Relaxed structures from a DFT study of CH3NC(CH3)NC adsorbed on Cu(111)

They can include metastable forms and reference structures, such as a clean host or a free molecule. Learned potentials proposed many of the starting structures, and made any amorphous part.

A slab (C4Cu64H6N2), relaxed in rev-vdW-DF2 with the first 32 atoms held:
76
Lattice="10.2041 0 0 -5.102 8.837 0 0 0 25" pbc="T T F"
Cu 1.276 0.736 6
Cu 3.826 0.736 6
Cu 6.378 0.736 6
Cu 8.929 0.736 6
Cu 0 2.946 6
Cu 2.551 2.946 6
Cu 5.102 2.946 6
Cu 7.653 2.946 6
Cu -1.276 5.155 6
Cu 1.275 5.155 6
Cu 3.826 5.155 6
Cu 6.378 5.155 6
Cu -2.551 7.364 6
Cu 0 7.364 6
Cu 2.551 7.364 6
Cu 5.102 7.364 6
Cu 0 0 8.083
Cu 2.551 0 8.083
Cu 5.102 0 8.083
Cu 7.653 0 8.083
Cu -1.276 2.209 8.083
Cu 1.275 2.209 8.083
Cu 3.826 2.209 8.083
Cu 6.378 2.209 8.083
Cu -2.551 4.418 8.083
Cu 0 4.418 8.083
Cu 2.551 4.418 8.083
Cu 5.102 4.418 8.083
Cu -3.827 6.628 8.083
Cu -1.276 6.628 8.083
Cu 1.276 6.628 8.083
Cu 3.826 6.628 8.083
Cu -0.02 1.49 10.135
Cu 5.061 1.49 10.144
Cu 7.621 1.492 10.142
Cu -1.309 3.697 10.143
Cu 1.251 3.702 10.141
Cu 3.788 3.699 10.14
Cu 6.335 3.696 10.141
Cu -2.586 5.91 10.143
Cu -0.028 5.913 10.144
Cu 5.068 5.911 10.143
Cu -3.854 8.125 10.128
Cu -1.304 8.127 10.138
Cu 2.487 1.478 10.188
Cu 2.521 5.937 10.195
Cu 1.275 8.11 10.195
Cu 3.78 8.109 10.176
Cu 3.774 0.758 12.218
Cu 6.315 0.783 12.202
Cu 8.862 0.831 12.184
Cu -0.035 3.007 12.193
Cu 2.506 2.966 12.215
Cu 5.052 2.967 12.218
Cu 7.598 2.988 12.203
Cu 3.795 5.15 12.208
Cu -1.317 5.179 12.208
Cu 1.23 5.171 12.182
Cu 6.345 5.162 12.204
Cu 5.106 7.333 12.179
Cu -2.558 7.374 12.194
Cu -0.051 7.388 12.182
Cu 1.223 0.761 12.357
Cu 2.529 7.394 12.477
C 4.947 8.78 13.517
H 0.768 6.369 14.493
N 2.578 7.436 14.512
N 4.585 8.605 14.709
C 1.471 6.791 15.223
C 3.51 7.981 15.263
H 0.918 7.513 15.849
H 1.827 5.969 15.867
C 3.473 7.97 16.764
H 2.564 8.466 17.139
H 3.458 6.939 17.15
H 4.352 8.488 17.159

A slab (C4Cu64H6N2), relaxed in rev-vdW-DF2 with the first 32 atoms held:
76
Lattice="10.2041 0 0 -5.102 8.837 0 0 0 25" pbc="T T F"
Cu 1.276 0.736 6
Cu 3.826 0.736 6
Cu 6.378 0.736 6
Cu 8.929 0.736 6
Cu 0 2.946 6
Cu 2.551 2.946 6
Cu 5.102 2.946 6
Cu 7.653 2.946 6
Cu -1.276 5.155 6
Cu 1.275 5.155 6
Cu 3.826 5.155 6
Cu 6.378 5.155 6
Cu -2.551 7.364 6
Cu 0 7.364 6
Cu 2.551 7.364 6
Cu 5.102 7.364 6
Cu 0 0 8.083
Cu 2.551 0 8.083
Cu 5.102 0 8.083
Cu 7.653 0 8.083
Cu -1.276 2.209 8.083
Cu 1.275 2.209 8.083
Cu 3.826 2.209 8.083
Cu 6.378 2.209 8.083
Cu -2.551 4.418 8.083
Cu 0 4.418 8.083
Cu 2.551 4.418 8.083
Cu 5.102 4.418 8.083
Cu -3.827 6.628 8.083
Cu -1.276 6.628 8.083
Cu 1.276 6.628 8.083
Cu 3.826 6.628 8.083
Cu -0.033 1.49 10.106
Cu 2.522 1.496 10.135
Cu 5.068 1.496 10.138
Cu 7.618 1.49 10.131
Cu 3.792 3.708 10.131
Cu 6.343 3.708 10.133
Cu -2.579 5.907 10.141
Cu -0.033 5.907 10.15
Cu 2.511 5.911 10.143
Cu -1.311 8.117 10.146
Cu 1.242 8.114 10.146
Cu -1.289 3.68 10.178
Cu 1.224 3.685 10.182
Cu 5.065 5.943 10.183
Cu -3.885 8.112 10.197
Cu 3.812 8.11 10.201
Cu 1.294 0.783 12.176
Cu 3.802 0.759 12.203
Cu 6.313 0.761 12.201
Cu 8.814 0.779 12.179
Cu 2.543 2.993 12.202
Cu 5.058 2.976 12.199
Cu 7.571 2.991 12.202
Cu -1.312 5.167 12.219
Cu 1.224 5.171 12.216
Cu 3.769 5.176 12.173
Cu 6.345 5.178 12.178
Cu -2.568 7.374 12.204
Cu -0.044 7.381 12.223
Cu 2.475 7.374 12.21
Cu -0.037 2.963 12.376
Cu 5.054 7.405 12.479
C -0.055 1.339 13.52
H 4.957 5.355 14.485
N 5.021 7.455 14.51
N -0.051 0.939 14.711
C 4.98 6.172 15.218
C 5.019 8.533 15.265
H 4.08 6.088 15.85
H 5.87 6.033 15.854
C 4.977 8.492 16.765
H 4.056 8.002 17.118
H -0.089 0.674 17.163
H -4.382 7.915 17.17
